Relaxed surfaces of CaSiN2 (Cmce)

Miller indices refer to the conventional cell with roughly a = 5.4 Å, b = 11.0 Å, c = 6.8 Å. A slab's termination, or an adsorbate's site, needn't be the most stable one. Unless it was free, the lattice is the bulk crystal's, which may come from another functional.

A (010) slab (8 Ca, 16 N and 8 Si atoms), relaxed in r2SCAN with the first 16 atoms held:
32
Lattice="5.4028 0 0 0 6.8098 0 0 0 24.3186" pbc="T T F"
Si 2.701 0.97 10.099
Si 0 2.435 10.099
N 0 4.147 10.505
N 2.701 6.068 10.505
N 1.351 1.702 10.847
N 4.052 1.702 10.847
Ca 2.701 3.889 11.353
Ca 0 6.326 11.353
Ca 2.701 0.484 12.966
Ca 0 2.921 12.966
N 1.351 5.107 13.472
N 4.052 5.107 13.472
N 0 0.742 13.814
N 2.701 2.663 13.814
Si 2.701 4.375 14.219
Si 0 5.84 14.219
Ca 0 0.325 7.754
Ca 2.701 3.08 7.754
N 1.351 5.107 8.066
N 4.052 5.107 8.066
N 2.701 0.796 8.352
N 0 2.609 8.352
Si 0 4.329 8.719
Si 2.701 5.885 8.719
Si 0 0.925 15.599
Si 2.701 2.48 15.599
N 2.701 4.201 15.967
N 0 6.014 15.967
N 1.351 1.702 16.252
N 4.052 1.702 16.252
Ca 0 3.73 16.565
Ca 2.701 6.484 16.565
